Relaxed structures from a DFT study of F at the (10-12)[1-210] symmetric tilt grain boundary in hcp Ru

They can include metastable forms and reference structures, such as a clean host or a free molecule. Learned potentials proposed many of the starting structures, and made any amorphous part.

A bicrystal and its third vector (FRu127), relaxed in r2SCAN:
128
Lattice="5.4082 6.3328 0.0019 -5.4082 6.3328 0.0019 0 0.0076 25.3433" pbc="T T T"
Ru 0 1.255 0
Ru 0.003 3.846 0.001
Ru 0.002 7.588 0
Ru 0 10.179 0.001
Ru -4.055 5.697 1.307
Ru -1.35 5.697 1.307
Ru 1.354 5.696 1.308
Ru 4.057 5.696 1.306
Ru -1.351 2.963 1.949
Ru 1.353 2.964 1.954
Ru -1.35 9.296 1.953
Ru 1.353 9.295 1.951
Ru 0.001 0.966 2.922
Ru -2.703 7.3 2.923
Ru 0.002 7.299 2.922
Ru 2.705 7.299 2.922
Ru -2.703 4.719 3.442
Ru 0.002 4.718 3.443
Ru 2.705 4.72 3.442
Ru 0.001 11.051 3.443
Ru -1.35 2.73 4.527
Ru 1.355 2.731 4.534
Ru -1.353 9.064 4.534
Ru 1.353 9.063 4.529
Ru -4.057 6.472 5.027
Ru -1.349 6.472 5.025
Ru 1.352 6.474 5.023
Ru 4.059 6.474 5.023
Ru -2.703 4.468 6.068
Ru 0.004 4.46 6.078
Ru 2.705 4.458 6.079
Ru -0.001 10.793 6.078
Ru 0.001 1.861 6.617
Ru -2.703 8.191 6.624
Ru 0.002 8.194 6.617
Ru 2.705 8.192 6.615
Ru -4.06 6.185 7.662
Ru -1.346 6.185 7.662
Ru 1.353 6.176 7.673
Ru 4.058 6.176 7.672
Ru -1.354 3.593 8.146
Ru 1.356 9.925 8.148
Ru 1.346 3.593 8.179
Ru -1.343 9.926 8.179
Ru 2.705 7.928 9.234
Ru 0.005 1.6 9.255
Ru -2.703 7.934 9.277
Ru -0.002 7.933 9.255
Ru 2.705 5.339 9.776
Ru -2.703 5.364 9.768
Ru 0.003 5.36 9.785
Ru -0.001 11.693 9.785
Ru -1.35 3.367 10.717
Ru 1.353 9.699 10.719
Ru 1.323 3.324 10.753
Ru -1.32 9.656 10.753
Ru -4.063 6.976 11.366
Ru -1.343 6.976 11.364
Ru 1.364 6.978 11.369
Ru 4.047 6.978 11.369
F -2.703 9.396 12.384
Ru -0.079 2.49 12.693
Ru -2.703 5.12 12.671
Ru 0.019 5.081 12.678
Ru 0.081 8.822 12.693
Ru 2.705 8.847 12.666
Ru -0.017 11.413 12.678
Ru 2.705 5.178 12.774
Ru -4.049 6.993 13.969
Ru -1.357 6.993 13.967
Ru 1.365 6.996 13.983
Ru 4.046 6.996 13.983
Ru 1.379 3.339 14.585
Ru -1.372 3.388 14.632
Ru -1.376 9.672 14.585
Ru 1.374 9.72 14.634
Ru -2.703 5.391 15.581
Ru 0.001 5.37 15.552
Ru 2.705 5.353 15.566
Ru 0.002 11.703 15.552
Ru 0.009 1.616 16.091
Ru -0.006 7.949 16.091
Ru 2.705 7.949 16.123
Ru -2.703 7.955 16.06
Ru -1.35 3.608 17.192
Ru 1.35 3.611 17.157
Ru -1.348 9.943 17.157
Ru 1.352 9.94 17.194
Ru -4.062 6.2 17.68
Ru -1.344 6.2 17.68
Ru 1.349 6.196 17.671
Ru 4.061 6.196 17.669
Ru 0.001 1.882 18.73
Ru -2.703 8.207 18.718
Ru 0.001 8.215 18.73
Ru 2.705 8.206 18.73
Ru 2.705 4.471 19.249
Ru -2.703 4.485 19.271
Ru 0.004 4.478 19.265
Ru -0.002 10.811 19.265
Ru -4.056 6.488 20.321
Ru -1.35 6.488 20.319
Ru 1.353 6.491 20.322
Ru 4.058 6.491 20.322
Ru -1.35 2.747 20.813
Ru 1.355 2.747 20.809
Ru -1.353 9.079 20.809
Ru 1.352 9.08 20.815
Ru -2.703 4.734 21.896
Ru 0.002 4.736 21.899
Ru 2.705 4.736 21.895
Ru 0 11.069 21.899
Ru 0.001 0.983 22.422
Ru -2.703 7.318 22.423
Ru 0.002 7.315 22.422
Ru 2.705 7.317 22.422
Ru -1.35 2.98 23.391
Ru 1.353 2.981 23.39
Ru -1.35 9.314 23.39
Ru 1.353 9.312 23.393
Ru -4.055 5.712 24.032
Ru -1.35 5.712 24.032
Ru 1.353 5.711 24.034
Ru 4.057 5.711 24.032
Ru -2.703 3.854 25.342
Ru 2.705 3.851 25.342
Ru -2.703 7.591 25.342
Ru 2.705 7.596 25.343

A bicrystal and its third vector (FRu63), relaxed in r2SCAN:
64
Lattice="5.4082 0 0 2.7041 6.3328 0.005 0.0001 0.0199 25.3053" pbc="T T T"
Ru 2.706 1.259 0.005
Ru 2.706 3.846 0.001
Ru 5.411 3.847 0.001
Ru 4.057 5.7 1.308
Ru 6.764 5.7 1.308
Ru 1.353 2.967 1.954
Ru 4.061 2.967 1.954
Ru 2.706 0.968 2.922
Ru 5.411 0.966 2.923
Ru 2.707 4.716 3.449
Ru 5.411 4.723 3.447
Ru 1.352 2.733 4.532
Ru 4.061 2.733 4.532
Ru 1.355 0.144 5.024
Ru 4.058 0.144 5.024
Ru 2.707 4.461 6.077
Ru 5.411 4.462 6.079
Ru 2.707 1.857 6.621
Ru 5.411 1.863 6.62
Ru 4.064 6.183 7.668
Ru 6.757 6.183 7.668
Ru 4.055 3.601 8.165
Ru 6.766 3.6 8.165
Ru 2.707 1.595 9.251
Ru 5.411 1.593 9.262
Ru 2.707 5.352 9.753
Ru 5.411 5.362 9.812
Ru 3.999 3.333 10.738
Ru 6.822 3.333 10.738
Ru 1.347 0.657 11.348
Ru 4.066 0.657 11.348
F 5.411 3.125 12.252
Ru 2.707 5.077 12.641
Ru 2.707 2.481 12.73
Ru 5.411 5.233 12.802
Ru 1.303 0.707 13.948
Ru 4.111 0.707 13.948
Ru 4.124 3.373 14.566
Ru 6.698 3.373 14.566
Ru 5.411 5.414 15.497
Ru 2.707 5.376 15.556
Ru 5.411 1.632 16.057
Ru 2.707 1.652 16.056
Ru 4.061 3.644 17.13
Ru 6.76 3.644 17.13
Ru 4.067 6.225 17.641
Ru 6.755 6.225 17.641
Ru 2.707 1.901 18.679
Ru 5.411 1.909 18.702
Ru 2.707 4.513 19.23
Ru 5.411 4.496 19.216
Ru 1.358 0.186 20.281
Ru 4.056 0.186 20.281
Ru 1.355 2.774 20.776
Ru 4.059 2.774 20.776
Ru 2.707 4.759 21.853
Ru 5.411 4.768 21.861
Ru 2.707 1.01 22.382
Ru 5.411 1.012 22.389
Ru 1.355 3.01 23.353
Ru 4.058 3.01 23.353
Ru 4.058 5.739 23.997
Ru 6.764 5.739 23.997
Ru 5.411 1.275 25.3

A bicrystal and its third vector (FRu31), relaxed in r2SCAN:
32
Lattice="2.7041 0 0 0 6.3328 0.0001 0 0.0003 25.164" pbc="T T T"
Ru 1.31 5.732 1.301
Ru 1.31 2.996 1.947
Ru 2.662 0.994 2.918
Ru 2.662 4.747 3.445
Ru 1.31 2.764 4.523
Ru 1.31 0.175 5.014
Ru 2.662 4.487 6.082
Ru 2.662 1.894 6.619
Ru 1.31 6.221 7.652
Ru 1.31 3.612 8.168
Ru 2.662 1.62 9.247
Ru 2.662 5.379 9.793
Ru 1.31 3.454 10.756
Ru 1.31 0.617 11.253
F 1.3 2.345 12.576
Ru 2.66 5.016 12.575
Ru 1.31 0.617 13.899
Ru 1.31 3.454 14.396
Ru 2.662 5.379 15.359
Ru 2.662 1.621 15.905
Ru 1.31 3.613 16.984
Ru 1.31 6.221 17.5
Ru 2.662 1.894 18.533
Ru 2.662 4.488 19.07
Ru 1.31 0.176 20.138
Ru 1.31 2.765 20.629
Ru 2.662 4.747 21.708
Ru 2.662 0.994 22.234
Ru 1.31 2.997 23.205
Ru 1.31 5.732 23.851
Ru 2.662 1.287 25.158
Ru 2.662 3.875 25.158
